Relaxed structures from a DFT study of these cases:
- tetrakis(ethylmethylamido)hafnium adsorbed on a full inhibitor layer of bis(dimethylamino)dimethylsilane (bound by SiMe2(NMe2)2 → SiC4H12N* + C2H6N*; 1.3 per nm²) on bare W(110)
- the reaction Hf(NEtMe)4 → C12H31HfN4* + H* (by C-H scission; Hf(NEtMe)4 = tetrakis(ethylmethylamido)hafnium) at a full inhibitor layer of bis(dimethylamino)dimethylsilane (bound by SiMe2(NMe2)2 → SiC4H12N* + C2H6N*; 1.3 per nm²) on bare W(110)
- the reaction Hf(NEtMe)4 → Hf(NEtMe)3* + NEtMe* (Hf(NEtMe)4 = tetrakis(ethylmethylamido)hafnium) at a full inhibitor layer of bis(dimethylamino)dimethylsilane (bound by SiMe2(NMe2)2 → SiC4H12N* + C2H6N*; 1.3 per nm²) on bare W(110)
- the reaction [C2H6N]* + Hf(NEtMe)4 → NEtMe* + [C2H6N]Hf(NEtMe)3 (Hf(NEtMe)4 = tetrakis(ethylmethylamido)hafnium) at a full inhibitor layer of bis(dimethylamino)dimethylsilane (bound by SiMe2(NMe2)2 → SiC4H12N* + C2H6N*; 1.3 per nm²) on bare W(110)
- tetrakis(ethylmethylamido)hafnium adsorbed on a full inhibitor layer of bis(dimethylamino)dimethylsilane (bound by SiMe2(NMe2)2 → SiC4H12N* + C2H6N*; 1.3 per nm²), less one molecule per cell, on bare W(110)
- the reaction Hf(NEtMe)4 → C12H31HfN4* + H* (by C-H scission; Hf(NEtMe)4 = tetrakis(ethylmethylamido)hafnium) at a full inhibitor layer of bis(dimethylamino)dimethylsilane (bound by SiMe2(NMe2)2 → SiC4H12N* + C2H6N*; 1.3 per nm²), less one molecule per cell, on bare W(110)

They can include metastable forms and reference structures, such as a clean host or a free molecule. Learned potentials proposed many of the starting structures, and made any amorphous part.

A slab (C24H68HfN8Si2W84), relaxed in r2SCAN+rVV10 with the first 42 atoms held:
187
Lattice="12.9382 0 0 -5.9863 11.47 0 0 0 32.5" pbc="T T F"
W 3.862 0.273 6
W 11.586 0.819 6
W 6.373 1.365 6
W 1.159 1.912 6
W 8.883 2.458 6
W 3.669 3.004 6
W -1.545 3.55 6
W 6.179 4.096 6
W 0.965 4.643 6
W 8.69 5.189 6
W 3.476 5.735 6
W -1.738 6.281 6
W 5.986 6.827 6
W 0.772 7.374 6
W 8.497 7.92 6
W 3.283 8.466 6
W -1.931 9.012 6
W 5.793 9.558 6
W 0.579 10.104 6
W -4.635 10.651 6
W 3.09 11.197 6
W 0 0 8.235
W 7.724 0.546 8.235
W 2.51 1.092 8.235
W 10.235 1.639 8.235
W 5.021 2.185 8.235
W -0.193 2.731 8.235
W 7.531 3.277 8.235
W 2.317 3.823 8.235
W 10.042 4.37 8.235
W 4.828 4.916 8.235
W -0.386 5.462 8.235
W 7.338 6.008 8.235
W 2.124 6.554 8.235
W -3.09 7.101 8.235
W 4.635 7.647 8.235
W -0.579 8.193 8.235
W 7.145 8.739 8.235
W 1.931 9.285 8.235
W -3.283 9.832 8.235
W 4.441 10.378 8.235
W -0.772 10.924 8.235
W 3.872 0.27 10.445
W -1.544 3.551 10.449
W 11.574 0.797 10.473
W 6.38 1.381 10.497
W 1.15 1.932 10.461
W 8.875 2.444 10.479
W 3.668 2.993 10.48
W 6.183 4.1 10.493
W 0.973 4.644 10.476
W 8.688 5.198 10.486
W 3.47 5.717 10.48
W -1.728 6.298 10.474
W 5.989 6.835 10.464
W 0.788 7.382 10.46
W 8.483 7.908 10.478
W 3.299 8.479 10.469
W -1.932 9.004 10.47
W 5.79 9.555 10.471
W 0.575 10.108 10.472
W -4.641 10.648 10.463
W 3.076 11.191 10.489
W 2.505 1.085 12.627
W 10.233 1.639 12.591
W -0.201 2.697 12.597
W 10.095 4.381 12.58
W 4.788 4.919 12.592
W -0.359 5.457 12.583
W 2.111 6.578 12.613
W 4.645 7.637 12.6
W 7.159 8.712 12.628
W -3.311 9.858 12.594
W -0.793 10.932 12.578
W 6.954 11.459 12.61
W 7.721 0.582 12.735
W 5.001 2.202 12.696
W 7.495 3.315 12.71
W 7.418 6.018 12.719
W -3.042 7.098 12.725
W -0.593 8.224 12.717
W 1.912 9.277 12.655
W 2.291 3.833 12.803
W 4.461 10.379 12.787
N 7.606 4.672 14.467
N -1.808 7.718 14.472
H 9.767 4.653 14.697
H 7.606 1.398 14.792
H -1.003 5.787 14.823
H -2.661 9.667 14.778
Si 2.977 1.951 14.929
Si 2.535 10.352 14.874
H 5.561 2.384 14.988
H 0.239 2.6 15.045
H 5.554 4.678 14.965
N 2.122 3.595 15.08
N 4.379 10.479 15.055
H 10.492 1.121 15.24
C 8.823 4.659 15.28
H 4.576 8.386 15.346
C -2.266 8.807 15.345
C -1.26 6.7 15.378
H 11.993 0.244 15.547
C 7.825 0.548 15.485
H 0.185 4.335 15.45
C 6.524 4.815 15.452
C 0.75 3.414 15.583
H 3.747 4.853 15.578
H 6.066 9.32 15.55
C 10.907 0.215 15.693
C 4.714 2.139 15.655
C 4.987 9.321 15.735
H 2.155 5.575 15.79
H 8.846 3.771 15.925
C 2.731 4.649 15.903
H 8.885 5.56 15.907
H 6.551 5.814 15.901
H -0.363 7.07 15.889
H -1.436 9.21 15.945
H 6.883 0.331 15.988
H -3.056 8.46 16.018
H 1.156 0.635 16.122
H 4.951 1.173 16.105
H -1.997 6.397 16.134
H 8.519 0.984 16.21
H 2.356 8.203 16.193
C 2.205 0.872 16.295
H 6.614 4.067 16.252
H 0.902 9.195 16.305
C 1.995 9.226 16.305
H -3.232 11.397 16.311
H 4.725 2.896 16.443
H 0.758 3.145 16.648
H 7.984 7.684 16.552
H 10.689 0.216 16.771
H 4.802 9.371 16.817
H 2.732 4.356 16.961
H 2.314 1.34 17.282
H 2.327 9.628 17.269
H 6.449 7.611 17.418
C 7.498 7.901 17.518
H 7.512 8.993 17.649
H 8.018 2.747 17.816
H 4.1 6.934 17.824
H 4.952 5.392 17.916
H -2.836 7.181 17.937
H 9.457 4.807 18.13
H -3.355 9.601 18.231
H 10.372 3.309 18.348
C 4.358 6.106 18.502
H 5.66 2.64 18.566
N 8.109 7.187 18.623
C 8.267 3.137 18.819
C 9.565 3.92 18.759
H 3.419 5.597 18.771
C -3.423 7.498 18.816
H 3.488 8.738 19.086
C -3.125 8.97 19.091
N 7.169 3.925 19.337
H -2.065 9.104 19.323
H 8.41 2.245 19.453
C 5.982 3.103 19.512
N 5.086 6.523 19.683
H -3.054 6.897 19.654
H 9.866 4.248 19.759
Hf 7.023 5.917 19.806
H 5.02 9.273 19.79
H 5.146 3.696 19.894
H -3.711 9.33 19.94
C 4.071 8.777 20.008
H 6.161 2.285 20.226
C 4.319 7.378 20.569
H 3.516 9.389 20.723
H 3.351 6.904 20.799
H 7.341 8.169 21.432
H 4.856 7.461 21.519
N 7.694 6.137 21.708
H -3.122 7.884 21.877
C 7.711 7.498 22.223
H 7.917 4.139 22.269
C 8.076 5.137 22.682
C -3.856 7.991 22.678
H 9.133 5.209 22.974
H -3.904 9.044 22.962
H 7 7.595 23.06
H -3.501 7.432 23.543
H 7.478 5.223 23.602

A slab (C12H36N4Si2W84), relaxed in r2SCAN+rVV10 with the first 42 atoms held:
138
Lattice="12.9382 0 0 -5.9863 11.47 0 0 0 25" pbc="T T F"
W 3.862 0.273 6
W 11.586 0.819 6
W 6.373 1.365 6
W 1.159 1.912 6
W 8.883 2.458 6
W 3.669 3.004 6
W -1.545 3.55 6
W 6.179 4.096 6
W 0.965 4.643 6
W 8.69 5.189 6
W 3.476 5.735 6
W -1.738 6.281 6
W 5.986 6.827 6
W 0.772 7.374 6
W 8.497 7.92 6
W 3.283 8.466 6
W -1.931 9.012 6
W 5.793 9.558 6
W 0.579 10.104 6
W -4.635 10.651 6
W 3.09 11.197 6
W 0 0 8.235
W 7.724 0.546 8.235
W 2.51 1.092 8.235
W 10.235 1.639 8.235
W 5.021 2.185 8.235
W -0.193 2.731 8.235
W 7.531 3.277 8.235
W 2.317 3.823 8.235
W 10.042 4.37 8.235
W 4.828 4.916 8.235
W -0.386 5.462 8.235
W 7.338 6.008 8.235
W 2.124 6.554 8.235
W -3.09 7.101 8.235
W 4.635 7.647 8.235
W -0.579 8.193 8.235
W 7.145 8.739 8.235
W 1.931 9.285 8.235
W -3.283 9.832 8.235
W 4.441 10.378 8.235
W -0.772 10.924 8.235
W 3.871 0.271 10.446
W -1.544 3.551 10.45
W 11.575 0.797 10.472
W 6.381 1.38 10.497
W 1.151 1.932 10.462
W 8.875 2.443 10.479
W 3.668 2.993 10.48
W 6.184 4.1 10.492
W 0.972 4.644 10.476
W 8.688 5.197 10.485
W 3.469 5.717 10.479
W -1.728 6.299 10.475
W 5.988 6.835 10.462
W 0.787 7.383 10.462
W 8.483 7.908 10.477
W 3.298 8.479 10.469
W -1.932 9.003 10.473
W 5.79 9.555 10.471
W 0.573 10.107 10.474
W -4.64 10.65 10.464
W 3.075 11.19 10.489
W 2.507 1.09 12.633
W 10.235 1.636 12.593
W -0.199 2.698 12.598
W 10.099 4.379 12.578
W 4.791 4.919 12.588
W -0.359 5.459 12.585
W 2.108 6.581 12.612
W 4.643 7.635 12.597
W 7.158 8.71 12.625
W -3.311 9.861 12.595
W -0.794 10.933 12.581
W -5.982 11.462 12.61
W 7.724 0.581 12.736
W 5.005 2.202 12.694
W 7.498 3.312 12.71
W 7.42 6.016 12.715
W -3.044 7.094 12.724
W -0.603 8.227 12.728
W 1.909 9.278 12.657
W 2.293 3.834 12.803
W 4.463 10.376 12.785
N 7.609 4.675 14.469
N -1.841 7.716 14.482
H 9.766 4.6 14.713
H 7.623 1.388 14.799
H -2.743 9.645 14.784
Si 2.982 1.972 14.934
H 5.557 4.705 14.95
H -1.041 5.789 14.85
Si 2.549 10.344 14.88
H 5.567 2.392 14.992
H 0.254 2.651 15.069
N 2.148 3.625 15.086
N 4.395 10.456 15.053
H 10.518 1.094 15.251
C 8.822 4.675 15.289
H 4.579 8.36 15.321
C 6.523 4.832 15.444
C -1.273 6.714 15.395
C -2.346 8.787 15.352
H 12.019 0.212 15.538
C 7.844 0.541 15.494
H 0.221 4.39 15.451
H 6.077 9.279 15.539
C 0.776 3.464 15.596
H 3.789 4.867 15.562
C 10.935 0.185 15.695
C 4.724 2.126 15.655
C 4.998 9.287 15.723
H 2.209 5.616 15.754
C 2.771 4.685 15.891
H 8.906 5.608 15.863
H 6.556 5.832 15.895
H -0.358 7.089 15.868
H 6.902 0.321 15.997
H 8.817 3.823 15.982
H -3.15 8.415 15.999
H -1.542 9.2 15.977
H 1.145 0.685 16.129
H 4.956 1.14 16.061
H 8.536 0.98 16.217
H 6.597 4.081 16.242
H -1.989 6.439 16.182
H 2.34 8.186 16.173
C 2.196 0.909 16.302
H 0.909 9.206 16.312
C 2.002 9.214 16.303
H -3.253 11.428 16.33
H 4.745 2.849 16.475
H 0.784 3.211 16.665
H 10.728 0.18 16.775
H 4.809 9.323 16.804
H 2.768 4.419 16.957
H 2.307 1.386 17.284
H 2.352 9.592 17.271

A slab (C12H36N4Si2W84), relaxed in r2SCAN+rVV10 with the first 42 atoms held:
138
Lattice="12.9382 0 0 -5.9863 11.47 0 0 0 25" pbc="T T F"
W 3.862 0.273 6
W 11.586 0.819 6
W 6.373 1.365 6
W 1.159 1.912 6
W 8.883 2.458 6
W 3.669 3.004 6
W -1.545 3.55 6
W 6.179 4.096 6
W 0.965 4.643 6
W 8.69 5.189 6
W 3.476 5.735 6
W -1.738 6.281 6
W 5.986 6.827 6
W 0.772 7.374 6
W 8.497 7.92 6
W 3.283 8.466 6
W -1.931 9.012 6
W 5.793 9.558 6
W 0.579 10.104 6
W -4.635 10.651 6
W 3.09 11.197 6
W 0 0 8.235
W 7.724 0.546 8.235
W 2.51 1.092 8.235
W 10.235 1.639 8.235
W 5.021 2.185 8.235
W -0.193 2.731 8.235
W 7.531 3.277 8.235
W 2.317 3.823 8.235
W 10.042 4.37 8.235
W 4.828 4.916 8.235
W -0.386 5.462 8.235
W 7.338 6.008 8.235
W 2.124 6.554 8.235
W -3.09 7.101 8.235
W 4.635 7.647 8.235
W -0.579 8.193 8.235
W 7.145 8.739 8.235
W 1.931 9.285 8.235
W -3.283 9.832 8.235
W 4.441 10.378 8.235
W -0.772 10.924 8.235
W 3.863 0.284 10.471
W 11.575 0.793 10.474
W 6.394 1.375 10.476
W 1.167 1.926 10.482
W 8.875 2.444 10.479
W 3.665 2.995 10.482
W -1.536 3.545 10.451
W 6.184 4.1 10.493
W 0.968 4.648 10.468
W 8.687 5.194 10.488
W 3.471 5.722 10.472
W -1.728 6.295 10.473
W 5.988 6.832 10.464
W 0.785 7.388 10.46
W 8.48 7.904 10.472
W 3.297 8.482 10.468
W -1.935 9.001 10.474
W 5.789 9.551 10.464
W 0.562 10.11 10.473
W -4.635 10.653 10.467
W 3.079 11.188 10.488
W 10.228 1.637 12.595
W -0.206 2.696 12.608
W 10.096 4.37 12.578
W 4.793 4.92 12.608
W -0.358 5.456 12.574
W 2.114 6.6 12.606
W 4.644 7.641 12.595
W 7.156 8.711 12.625
W -3.306 9.821 12.569
W -0.791 10.927 12.594
W 6.931 11.457 12.583
W 7.706 0.596 12.705
W 2.518 1.077 12.72
W 4.989 2.223 12.689
W 7.487 3.308 12.726
W 7.417 6.012 12.72
W -3.038 7.079 12.724
W -0.604 8.229 12.728
W 1.907 9.288 12.656
W 2.284 3.851 12.757
W 4.441 10.376 12.803
N 7.644 4.665 14.467
N -1.816 7.65 14.484
H 1.892 0.136 14.586
H 9.812 4.672 14.674
H -0.931 5.74 14.802
H -2.867 9.477 14.834
H 7.548 1.335 14.919
Si 3.475 2.352 14.851
Si 2.511 10.325 14.903
N 2.238 3.737 15.025
H 5.604 4.599 15.001
H 0.489 2.529 15.072
N 4.358 10.514 15.066
H 10.356 1.159 15.231
C 2.458 0.774 15.317
C 8.872 4.663 15.263
H 3.688 5.236 15.415
C -1.205 6.647 15.365
H 4.649 8.434 15.373
C -2.313 8.703 15.381
H 11.911 0.372 15.536
H 0.258 4.231 15.525
C 6.579 4.722 15.475
H 2.012 5.772 15.512
C 7.724 0.462 15.581
C 0.935 3.38 15.605
H 6.093 9.433 15.578
C 10.83 0.282 15.687
C 2.692 4.941 15.741
H 3.195 0.102 15.759
H -0.305 7.044 15.85
C 5.015 9.388 15.76
H 8.914 3.775 15.908
H 8.932 5.567 15.885
H -1.489 9.209 15.904
H 6.743 0.178 15.967
H 6.605 5.683 16.006
H 1.707 1.033 16.066
H -1.907 6.316 16.143
H 2.421 8.123 16.142
H -3.004 8.28 16.123
H 6.7 3.91 16.202
H 0.944 9.069 16.319
C 2.035 9.13 16.3
H 8.332 0.847 16.406
H 5.277 1.782 16.496
C 4.416 2.451 16.503
H 1.035 3.11 16.666
H 4.764 3.45 16.746
H 10.615 0.284 16.766
H 2.694 4.771 16.826
H 4.82 9.437 16.839
H 3.732 2.128 17.295
H 2.374 9.499 17.275

A slab (C24H68HfN8Si2W84), relaxed in r2SCAN+rVV10 with the first 42 atoms held:
187
Lattice="12.9382 0 0 -5.9863 11.47 0 0 0 32.5" pbc="T T F"
W 3.862 0.273 6
W 11.586 0.819 6
W 6.373 1.365 6
W 1.159 1.912 6
W 8.883 2.458 6
W 3.669 3.004 6
W -1.545 3.55 6
W 6.179 4.096 6
W 0.965 4.643 6
W 8.69 5.189 6
W 3.476 5.735 6
W -1.738 6.281 6
W 5.986 6.827 6
W 0.772 7.374 6
W 8.497 7.92 6
W 3.283 8.466 6
W -1.931 9.012 6
W 5.793 9.558 6
W 0.579 10.104 6
W -4.635 10.651 6
W 3.09 11.197 6
W 0 0 8.235
W 7.724 0.546 8.235
W 2.51 1.092 8.235
W 10.235 1.639 8.235
W 5.021 2.185 8.235
W -0.193 2.731 8.235
W 7.531 3.277 8.235
W 2.317 3.823 8.235
W 10.042 4.37 8.235
W 4.828 4.916 8.235
W -0.386 5.462 8.235
W 7.338 6.008 8.235
W 2.124 6.554 8.235
W -3.09 7.101 8.235
W 4.635 7.647 8.235
W -0.579 8.193 8.235
W 7.145 8.739 8.235
W 1.931 9.285 8.235
W -3.283 9.832 8.235
W 4.441 10.378 8.235
W -0.772 10.924 8.235
W 3.872 0.271 10.442
W -1.545 3.552 10.45
W 11.576 0.796 10.471
W 6.38 1.38 10.493
W 1.151 1.934 10.463
W 8.875 2.443 10.475
W 3.667 2.994 10.479
W 6.185 4.102 10.489
W 0.972 4.644 10.478
W 8.685 5.196 10.489
W 3.468 5.716 10.478
W -1.728 6.299 10.475
W 5.988 6.833 10.467
W 0.787 7.383 10.46
W 8.482 7.909 10.484
W 3.302 8.478 10.47
W -1.931 9.003 10.469
W 5.792 9.556 10.475
W 0.574 10.106 10.471
W -4.638 10.65 10.463
W 3.078 11.188 10.49
W 2.508 1.098 12.638
W 10.236 1.632 12.59
W -0.196 2.698 12.598
W 10.09 4.369 12.578
W 4.792 4.917 12.588
W -0.367 5.458 12.583
W 2.105 6.578 12.611
W 4.64 7.632 12.595
W 7.172 8.729 12.648
W -3.3 9.878 12.587
W -0.792 10.936 12.577
W -5.977 11.46 12.613
W 7.722 0.58 12.725
W 5.006 2.207 12.681
W 7.498 3.307 12.71
W 7.409 6.004 12.741
W -3.032 7.107 12.741
W -0.597 8.225 12.725
W 1.908 9.281 12.661
W 2.29 3.834 12.814
W 4.46 10.378 12.782
H 8.189 7.332 13.853
N 7.6 4.612 14.482
N -1.78 7.721 14.493
H 9.759 4.614 14.704
H 7.608 1.375 14.846
H -1.036 5.771 14.844
H -2.743 9.61 14.828
Si 2.96 1.954 14.943
Si 2.513 10.335 14.884
H 5.553 4.589 14.958
H 5.529 2.316 15.084
H 0.235 2.657 15.083
N 2.137 3.612 15.108
N 4.357 10.476 15.056
H 10.445 1.116 15.233
C 8.818 4.607 15.288
C -1.235 6.7 15.395
H 4.555 8.385 15.354
C -2.178 8.832 15.363
H 11.959 0.261 15.537
C 7.802 0.52 15.533
H 0.218 4.393 15.475
C 6.515 4.718 15.458
H 6.045 9.318 15.529
C 0.764 3.462 15.615
H 3.788 4.839 15.593
C 10.874 0.217 15.688
C 4.675 2.078 15.735
C 4.971 9.323 15.733
H 2.212 5.594 15.802
H -1.303 9.331 15.805
H 8.851 3.715 15.929
C 2.77 4.657 15.921
H 8.879 5.51 15.915
H 6.523 5.704 15.945
H -0.307 7.044 15.869
H 6.845 0.293 16.003
H 1.082 0.675 16.102
H 4.873 1.086 16.149
H 6.601 3.942 16.229
H -1.962 6.442 16.181
H 2.342 8.166 16.159
H -2.827 8.461 16.174
C 2.136 0.877 16.289
H 8.477 0.933 16.289
C 2.008 9.191 16.321
H -3.322 11.39 16.278
H 0.917 9.179 16.369
H 8.062 9.116 16.454
H 4.688 2.802 16.556
H 0.77 3.202 16.684
H 7.698 7.306 16.723
H 10.657 0.222 16.769
H 4.804 9.378 16.818
H 2.768 4.374 16.984
C 7.942 8.278 17.134
H 2.252 1.321 17.288
H 2.391 9.554 17.284
H 6.688 10.765 17.902
H 7.815 3.441 18.033
H 9.757 4.897 17.987
H 2.934 6.748 18.058
H 5.311 7.217 18.177
H -3.832 10.233 18.239
H 5.556 4.44 18.364
N 8.033 8.443 18.45
C -4.595 9.807 18.899
C 7.108 10.696 18.906
H 5.615 2.781 18.964
C 7.508 3.809 19.023
C 9.497 5.168 19.018
C 3.435 6.586 19.013
H 4.435 8.487 19.014
C 5.997 3.79 19.124
H 3.654 5.522 19.117
C 4.708 7.42 19.077
H 0.412 0.235 19.237
N 8.057 5.132 19.241
H -3.037 6.18 19.186
H 6.34 10.292 19.571
H 10.037 4.489 19.693
H 7.942 3.106 19.753
H 2.735 6.871 19.801
Hf 7.516 6.961 19.899
H -4.159 9.75 19.901
H 5.663 4.142 20.103
N 5.541 7.189 20.256
C 4.85 7.408 21.508
H 4.379 8.403 21.541
N 8.469 7.335 21.64
H 9.85 5.787 21.704
H 4.06 6.668 21.684
H 7.355 9.122 21.714
H 5.552 7.338 22.341
C 8.106 8.578 22.3
C 9.451 6.554 22.373
H -3.964 9.242 22.419
H -2.639 7.197 22.654
H 8.069 5.21 23.348
H 7.668 8.418 23.293
C 8.89 5.876 23.619
H 9.663 5.286 24.116
H 8.514 6.603 24.342

A slab (C24H68HfN8Si2W84), relaxed in r2SCAN+rVV10 with the first 42 atoms held:
187
Lattice="12.9382 0 0 -5.9863 11.47 0 0 0 32.5" pbc="T T F"
W 3.862 0.273 6
W 11.586 0.819 6
W 6.373 1.365 6
W 1.159 1.912 6
W 8.883 2.458 6
W 3.669 3.004 6
W -1.545 3.55 6
W 6.179 4.096 6
W 0.965 4.643 6
W 8.69 5.189 6
W 3.476 5.735 6
W -1.738 6.281 6
W 5.986 6.827 6
W 0.772 7.374 6
W 8.497 7.92 6
W 3.283 8.466 6
W -1.931 9.012 6
W 5.793 9.558 6
W 0.579 10.104 6
W -4.635 10.651 6
W 3.09 11.197 6
W 0 0 8.235
W 7.724 0.546 8.235
W 2.51 1.092 8.235
W 10.235 1.639 8.235
W 5.021 2.185 8.235
W -0.193 2.731 8.235
W 7.531 3.277 8.235
W 2.317 3.823 8.235
W 10.042 4.37 8.235
W 4.828 4.916 8.235
W -0.386 5.462 8.235
W 7.338 6.008 8.235
W 2.124 6.554 8.235
W -3.09 7.101 8.235
W 4.635 7.647 8.235
W -0.579 8.193 8.235
W 7.145 8.739 8.235
W 1.931 9.285 8.235
W -3.283 9.832 8.235
W 4.441 10.378 8.235
W -0.772 10.924 8.235
W 3.873 0.272 10.443
W -1.544 3.551 10.449
W 11.577 0.797 10.473
W 6.38 1.379 10.492
W 1.152 1.935 10.465
W 8.876 2.441 10.477
W 3.667 2.994 10.478
W 6.183 4.101 10.488
W 0.97 4.645 10.478
W 8.686 5.195 10.486
W 3.468 5.715 10.479
W -1.727 6.298 10.475
W 5.987 6.832 10.466
W 0.788 7.381 10.457
W 8.483 7.909 10.484
W 3.301 8.478 10.47
W -1.93 9.004 10.469
W 5.792 9.556 10.475
W 0.577 10.108 10.474
W -4.639 10.652 10.462
W 3.08 11.188 10.488
W 2.508 1.101 12.638
W 10.241 1.631 12.59
W -0.198 2.702 12.6
W 10.089 4.375 12.584
W 4.791 4.917 12.589
W -0.371 5.462 12.585
W 2.099 6.58 12.611
W 4.638 7.628 12.595
W 7.17 8.729 12.644
W -3.294 9.878 12.588
W -0.781 10.945 12.576
W -5.977 11.461 12.612
W 7.73 0.578 12.747
W 5.006 2.206 12.685
W 7.495 3.308 12.703
W 7.408 6.005 12.735
W -3.038 7.11 12.731
W -0.598 8.225 12.726
W 1.904 9.282 12.653
W 2.288 3.836 12.814
W 4.469 10.373 12.781
H 8.19 7.33 13.846
N 7.621 4.607 14.462
N -1.848 7.808 14.47
H 9.796 4.629 14.657
H -2.612 9.826 14.659
H 7.654 1.441 14.76
Si 2.524 10.365 14.868
Si 2.935 1.959 14.961
H 5.583 4.604 14.987
H -1.147 5.874 14.964
H 5.51 2.331 15.059
H 0.202 2.714 15.069
N 2.127 3.631 15.09
N 4.368 10.405 15.061
C 8.854 4.586 15.247
H 10.601 1.031 15.29
H 4.44 8.297 15.308
C -2.356 8.932 15.265
H 0.223 4.457 15.442
C 7.874 0.595 15.462
C 6.557 4.721 15.466
C -1.371 6.825 15.459
H 5.986 9.136 15.533
H 12.045 0.062 15.589
C 0.748 3.513 15.594
H 3.801 4.824 15.575
C 10.958 0.095 15.729
C 4.664 2.079 15.719
C 4.908 9.199 15.716
H 2.243 5.619 15.771
H -3.239 8.639 15.845
H 8.906 3.675 15.854
C 2.778 4.67 15.899
H 8.92 5.461 15.909
H -1.578 9.306 15.949
H 6.942 0.419 16
H 6.594 5.705 15.952
H -0.467 7.19 15.961
H 1.034 0.751 16.137
H 8.606 1.028 16.149
H 4.872 1.081 16.114
H 6.656 3.948 16.237
H -2.139 6.634 16.22
H 2.172 8.223 16.153
C 2.095 0.918 16.316
H 0.817 9.341 16.308
C 1.908 9.271 16.293
H -3.406 11.408 16.333
H 4.696 2.788 16.552
H 0.745 3.264 16.664
H 10.735 0.086 16.806
H 7.871 7.237 16.843
H 4.72 9.234 16.797
H 2.766 4.397 16.963
H 2.226 1.375 17.306
H 2.289 9.619 17.261
H 7.612 8.985 17.391
H 10.449 4.13 17.524
H 4.745 6.117 17.524
C 8.077 8.019 17.578
H 8.415 2.843 17.714
H 3.403 7.194 17.948
H -2.648 9.621 18.022
C 4.191 6.558 18.357
N -3.755 7.889 18.369
C 10.257 4.546 18.526
H -2.261 5.558 18.534
H 6.226 3.871 18.576
H 5.622 8.131 18.648
C 8.286 3.224 18.742
N 8.834 4.563 18.837
H 6.429 2.143 18.913
H 3.71 5.748 18.91
C -3.108 9.091 18.868
H -4.812 10.448 18.958
C 6.822 3.139 19.128
H 10.826 3.938 19.246
C 5.138 7.354 19.248
H 8.869 2.539 19.381
Hf 8.172 6.394 19.48
H -2.303 8.772 19.534
C -4.031 10.056 19.61
N 6.173 6.543 19.866
H 4.557 7.87 20.031
H -3.458 10.906 19.986
H 6.686 3.333 20.193
H -4.501 9.556 20.461
H 4.936 5.009 20.701
H -2.118 5.82 20.876
C 5.666 5.776 20.994
N 8.965 6.672 21.341
H 6.485 5.259 21.507
H 5.181 6.432 21.732
H 9.457 3.989 21.819
C -2.742 6.013 21.756
H 7.404 7.86 22.081
H -2.158 6.694 22.394
C 8.341 7.413 22.419
C 9.965 4.691 22.485
H -2.028 4.246 22.803
H -3.946 8.226 22.775
H 8.107 6.781 23.287
H 9.344 4.829 23.372
